Relaxed surfaces of SrNiO3 (Pnma)

Miller indices refer to the conventional cell with roughly a = 4.8 Å, b = 5.4 Å, c = 9.3 Å. A slab's termination, or an adsorbate's site, needn't be the most stable one. Unless it was free, the lattice is the bulk crystal's, which may come from another functional.

A (223) slab (28 Ni, 84 O and 28 Sr atoms), relaxed in r2SCAN+U with the first 58 atoms held:
140
Lattice="7.2476 0 0 2.4082 21.3842 0 0 0 25.7545" pbc="T T F"
Sr 4.223 5.9 10.947
O 6.626 6.848 10.947
Sr 5.833 9.45 10.939
O 3.852 1.482 10.981
O 5.237 12.093 11.12
Ni 1.108 7.509 11.229
Ni 5.936 18.199 11.228
O 6.729 19.874 11.181
O 2.938 3.738 11.347
O 5.12 16.513 11.299
Ni 2.122 2.052 11.419
Ni 6.95 12.742 11.417
O 1.329 0.377 11.466
O 2.821 8.158 11.527
Sr 2.225 10.801 11.708
O 8.68 13.403 11.7
Sr 3.835 14.351 11.7
O 4.206 18.769 11.666
O 0.409 2.629 11.839
O 1.212 6.02 12.362
O 7.071 11.265 12.535
Sr 7.442 15.682 12.501
O 2.597 16.631 12.501
Sr 9.051 19.233 12.493
O 6.047 0.491 12.674
O 7.539 8.272 12.735
Ni 6.746 6.597 12.782
Ni 4.327 17.291 12.783
O 5.93 4.911 12.853
O 6.157 13.521 12.901
Ni 0.513 1.14 12.971
O 4.548 10.159 13.02
Ni 5.341 11.835 12.973
O 6.04 17.94 13.081
O 5.016 7.167 13.22
O 2.243 1.801 13.254
Sr 4.645 2.749 13.254
Sr 5.444 20.583 13.262
O 3.627 12.412 13.393
O 4.431 15.803 13.916
Sr 2.614 7.631 14.047
Sr 1.005 4.081 14.055
O 3.407 5.029 14.055
O 3.042 21.047 14.088
O 2.018 10.274 14.228
Ni 5.137 5.69 14.337
Ni 2.717 16.38 14.336
O 3.51 18.055 14.288
O 1.901 14.693 14.407
Ni 6.151 0.233 14.526
O 6.967 1.919 14.455
Ni 3.731 10.923 14.525
O 6.85 6.339 14.635
O 7.766 19.942 14.574
Sr 6.254 8.981 14.816
O 5.461 11.584 14.808
Sr 7.864 12.532 14.808
O 8.235 16.949 14.774
O 7.037 4.075 7.748
O 2.637 8.716 7.798
O 3.611 19.279 7.912
O 6.494 5.378 8.046
Ni 4.495 9.147 7.964
O 6.139 9.889 8.031
O 8.384 13.788 7.953
O 0.3 0.204 8.241
Sr 7.402 7.654 8.156
Sr 1.629 10.964 8.183
Ni 2.912 14.4 8.204
O 4.586 14.861 8.185
Ni 9.292 19.98 8.233
Ni 5.284 3.959 8.337
O 8.397 18.218 8.267
O 4.636 2.293 8.392
O 7.477 20.544 8.576
Sr 6.956 16.209 8.731
O 3.638 4.499 8.815
Sr 5.441 12.496 8.765
Sr 5.017 21.072 9.107
O 4.518 7.906 9.289
O 2.998 12.899 9.298
O 5.817 18.403 9.392
Sr 3.331 17.536 9.542
O 2.033 2.297 9.586
O 1.908 6.754 9.742
Ni 2.784 8.469 9.654
O 3.462 10.208 9.684
O 2.123 15.273 9.659
Ni 7.543 19.077 9.658
Ni 3.718 2.964 9.849
Ni 8.542 13.603 9.804
O 7.699 11.935 9.934
O 9.246 19.72 10.002
Sr 6.201 0.977 10.099
O 5.523 3.711 10.098
Sr 0.777 4.468 10.1
O 8.239 9.012 10.086
O 6.838 14.203 10.25
O 7.641 17.572 10.825
O 4.446 0.86 14.93
O 5.249 4.229 15.505
O 3.848 9.42 15.669
Sr 4.063 13.964 15.655
O 6.564 14.721 15.656
Sr 5.886 17.454 15.655
O 4.388 6.497 15.821
O 5.249 20.096 15.752
Ni 8.369 15.467 15.905
Ni 3.545 4.829 15.95
O 2.931 11.678 16.012
O 2.717 3.159 16.096
O 1.377 8.224 16.071
Ni 2.056 9.963 16.1
Ni 6.953 20.739 16.096
Sr 1.509 0.896 16.212
O 2.806 16.135 16.168
O 6.27 0.029 16.362
O 1.842 5.533 16.456
O 7.569 10.526 16.466
Sr 2.231 18.744 16.648
O 8.449 13.932 16.94
Sr 5.131 2.222 17.024
Sr 6.646 5.936 16.99
O 7.019 19.272 17.179
Ni 6.803 14.473 17.417
O 7.452 16.139 17.362
O 3.69 0.214 17.488
O 4.54 18.228 17.513
Ni 5.204 19.836 17.521
O 7.501 3.57 17.569
Ni 1.928 4.031 17.55
Sr 3.21 7.468 17.572
Sr 4.685 10.778 17.598
O 5.948 8.543 17.723
O 5.594 13.054 17.709
O 3.704 4.644 17.801
Ni 7.592 9.285 17.791
O 3.636 20.537 17.843
O 2.202 9.716 17.956
O 5.05 14.357 18.006

A (102) slab (16 Ni, 48 O and 16 Sr atoms), relaxed in r2SCAN+U:
80
Lattice="5.4038 0 0 0 13.3586 0 0 0 28.754" pbc="T T F"
O 4.897 10.791 7.814
O 3.192 1.725 8.064
Ni 4.121 9.328 8.082
O 2.833 7.99 8.352
O 5.291 8.01 8.386
O 1.569 13.12 8.872
Sr 4.186 12.977 8.958
Ni 1.734 1.653 9.06
O 1.471 3.44 9.168
Sr 1.436 5.892 9.255
O 4.106 5.742 9.502
Sr 4.217 3.203 9.701
Ni 4.051 7.588 9.692
Sr 1.282 9.95 9.669
O 4.001 9.458 9.867
O 0.237 1.268 10.29
O 2.682 1.214 10.526
Ni 1.406 13.229 10.704
O 2.827 7.195 11.035
O 5.301 7.239 11.049
O 0.146 11.886 10.979
O 2.609 11.842 11.059
Ni 4.086 5.872 11.369
O 2.871 4.498 11.681
O 5.341 4.539 11.718
O 1.338 9.632 12.162
Sr 1.378 2.511 12.411
Ni 1.342 11.488 12.376
Sr 4.027 9.246 12.461
O 1.336 13.34 12.586
O 4.106 2.281 12.859
Ni 4.087 4.139 13.04
Sr 1.36 6.393 13.012
Sr 4.059 13.083 12.958
O 4.06 5.989 13.229
O 0.087 11.095 13.705
O 2.55 11.102 13.738
Ni 1.319 9.736 14.042
O 0.096 8.367 14.348
O 2.845 3.751 14.379
O 5.308 3.769 14.406
O 2.559 8.385 14.375
Ni 4.085 2.4 14.712
O 2.854 1.034 15.016
O 5.316 1.04 15.049
O 1.344 6.147 15.525
Sr 4.044 5.743 15.742
Ni 1.317 7.997 15.714
Sr 1.345 12.412 15.796
O 1.298 9.855 15.895
O 4.068 12.155 16.168
Sr 1.377 2.89 16.293
Sr 4.025 9.625 16.343
Ni 4.061 0.648 16.378
O 4.065 2.504 16.592
O 0.063 7.597 17.036
O 2.533 7.638 17.073
Ni 1.317 6.264 17.385
O 2.795 0.294 17.695
O 0.103 4.896 17.705
O 2.577 4.941 17.719
O 5.258 0.25 17.775
Ni 3.998 12.265 18.05
O 2.722 10.922 18.228
O 5.167 10.868 18.464
O 1.403 2.678 18.887
Sr 4.122 2.186 19.085
Ni 1.353 4.548 19.062
Sr 1.187 8.933 19.053
O 1.297 6.394 19.252
Sr 3.968 6.244 19.499
O 3.933 8.696 19.586
Ni 3.669 10.483 19.694
Sr 1.218 12.518 19.796
O 3.835 12.375 19.882
O 0.113 4.126 20.368
O 2.57 4.146 20.402
Ni 1.283 2.808 20.672
O 2.212 10.411 20.69
O 0.507 1.345 20.94
